Relaxed structures: In0.625Al0.375Sb/In0.5Al0.25Ga0.25As0.125Sb0.875 on In0.5Al0.5Sb(001)

Each layer is strained to the substrate's lattice, and an alloy is one quasirandom cell.

Bulk In0.625Al0.375Sb, strained in its (001) plane (In0.625Al0.375Sb), relaxed in r2SCAN+rVV10:
{"group": "Pm", "cell": {"a": 8.975, "b": 8.975, "c": 12.85, "beta": 90.0}, "sites": [["Al", "1a", 0.5032, 0, 0.0589], ["Al", "1a", 0.5033, 0, 0.566], ["Al", "1a", 0.9962, 0, 0.5657], ["Al", "1b", 0.5038, 0.5, 0.5664], ["Al", "2c", 0.7465, 0.2467, 0.809], ["In", "1a", 0.9974, 0, 0.0589], ["In", "1b", 0.5029, 0.5, 0.0586], ["In", "1b", 0.9956, 0.5, 0.5661], ["In", "1b", 0.9972, 0.5, 0.0588], ["In", "2c", 0.2535, 0.2463, 0.8093], ["In", "2c", 0.2537, 0.2464, 0.3158], ["In", "2c", 0.7464, 0.2463, 0.3164], ["Sb", "1a", 0.2498, 0, 0.6756], ["Sb", "1a", 0.2608, 0, 0.1798], ["Sb", "1a", 0.7394, 0, 0.1831], ["Sb", "1a", 0.7496, 0, 0.6875], ["Sb", "1b", 0.2501, 0.5, 0.1875], ["Sb", "1b", 0.2603, 0.5, 0.6833], ["Sb", "1b", 0.7389, 0.5, 0.6952], ["Sb", "1b", 0.75, 0.5, 0.1909], ["Sb", "2c", 0.5011, 0.25, 0.4512], ["Sb", "2c", 0.5098, 0.2393, 0.9357], ["Sb", "2c", 0.9905, 0.2499, 0.9279], ["Sb", "2c", 0.999, 0.2393, 0.4435]]}

Bulk In0.5Al0.25Ga0.25As0.125Sb0.875, strained in its (001) plane (4 Al, 2 As, 4 Ga, 8 In and 14 Sb atoms), relaxed in r2SCAN+rVV10:
32
Lattice="8.9746 0 0 0 8.9746 0 0 0 12.3909" pbc="T T T"
Ga 0.053 4.556 0.649
Al 4.465 4.471 0.723
In 0.124 8.924 0.729
Al 4.35 0.033 0.817
Sb 6.768 4.507 2.092
Sb 2.235 4.407 2.205
Sb 6.648 8.959 2.182
As 2.333 0.093 2.286
Ga 2.268 2.175 3.71
In 2.283 6.804 3.746
In 6.719 2.27 3.79
In 6.699 6.704 3.826
Sb 0.124 2.219 5.272
Sb 4.371 2.31 5.38
Sb 0.022 6.748 5.398
Sb 4.468 6.647 5.507
In 0.035 0.042 7.017
In 0.05 4.44 6.982
Al 4.433 4.453 7.016
In 4.448 0.019 7.05
Sb 6.655 4.394 8.543
Sb 2.314 4.495 8.648
Sb 6.748 0.087 8.654
Sb 2.218 8.959 8.759
Ga 2.262 2.273 10.119
Ga 6.704 2.264 10.142
Al 2.151 6.691 10.218
In 6.794 6.706 10.213
Sb 4.465 2.233 11.64
Sb 0.013 2.338 11.553
As 0.11 6.643 11.653
Sb 4.365 6.755 11.732

A superlattice of the two layers (13 Al, 3 As, 6 Ga, 29 In and 45 Sb atoms), relaxed in r2SCAN:
96
Lattice="8.9746 0 0 0 8.9746 0 0 0 37.8661" pbc="T T T"
Al 4.436 4.446 0.748
In 0.039 0.023 0.827
In 4.467 0.04 0.795
In 0.073 4.46 0.765
Sb 6.643 4.45 2.258
Sb 6.731 0.023 2.432
Sb 2.357 4.474 2.403
Sb 2.262 0.005 2.515
In 6.698 6.671 3.989
In 2.287 2.275 4.139
In 6.702 2.294 4.05
In 2.291 6.692 4.12
Sb 8.948 2.343 5.715
Sb 8.938 6.626 5.682
Sb 4.53 2.247 5.821
Sb 4.542 6.723 5.796
Al 4.53 4.491 7.279
Al 8.932 4.494 7.27
Al 4.537 8.967 7.275
In 8.926 8.964 7.262
Sb 2.243 4.491 8.666
Sb 6.73 4.489 8.833
Sb 2.336 8.971 8.761
Sb 6.637 8.972 8.927
In 2.275 2.278 10.384
Al 6.703 2.272 10.373
In 2.277 6.696 10.387
Al 6.702 6.703 10.374
Sb 8.881 2.251 11.902
Sb 8.882 6.725 11.894
Sb 4.586 2.342 11.999
Sb 4.585 6.635 11.997
Al 4.541 4.491 13.581
In 8.911 4.493 13.587
In 4.527 8.973 13.568
In 8.929 8.971 13.562
Sb 2.332 4.492 15.07
Sb 6.627 4.505 15.238
Sb 2.236 8.973 15.176
Sb 6.731 8.96 15.285
In 2.266 2.283 16.789
In 2.265 6.695 16.802
In 6.69 2.25 16.908
In 6.686 6.728 16.968
Sb 0.031 2.329 18.473
Sb 0.05 6.649 18.522
Sb 4.433 2.223 18.565
Sb 4.405 6.765 18.614
Ga 0.032 4.466 20.023
Al 4.452 4.474 19.999
In 0.121 0.025 20.098
Al 4.339 0.03 20.114
Sb 6.728 4.478 21.417
Sb 6.623 0.004 21.506
Sb 2.245 4.403 21.521
As 2.346 0.095 21.614
Ga 2.29 2.177 23.029
In 6.682 2.267 23.138
In 6.693 6.702 23.118
In 2.279 6.801 23.059
Sb 0.123 2.222 24.564
Sb 4.355 2.311 24.729
Sb 0.011 6.749 24.695
Sb 4.469 6.646 24.809
In 0.037 0.047 26.309
In 0.05 4.441 26.275
Al 4.432 4.464 26.329
In 4.447 0.007 26.363
Sb 6.658 4.396 27.835
Sb 6.754 0.086 27.948
Sb 2.31 4.502 27.945
Sb 2.213 8.955 28.056
Ga 2.263 2.275 29.404
Ga 6.706 2.265 29.427
Al 2.151 6.692 29.511
In 6.798 6.705 29.5
Sb 0.014 2.342 30.83
Sb 4.468 2.236 30.918
As 0.112 6.644 30.933
Sb 4.369 6.755 31.016
Ga 0.058 4.56 32.312
Al 4.47 4.47 32.393
In 0.125 8.926 32.385
Al 4.357 0.037 32.48
Sb 6.777 4.511 33.75
Sb 6.657 8.958 33.838
As 2.333 0.096 33.932
Sb 2.234 4.403 33.862
Ga 2.263 2.169 35.361
In 6.749 2.271 35.436
In 2.289 6.809 35.38
In 6.71 6.706 35.482
Sb 0.134 2.212 36.951
Sb 4.388 2.314 36.989
Sb 0.042 6.757 37.04
Sb 4.464 6.657 37.137
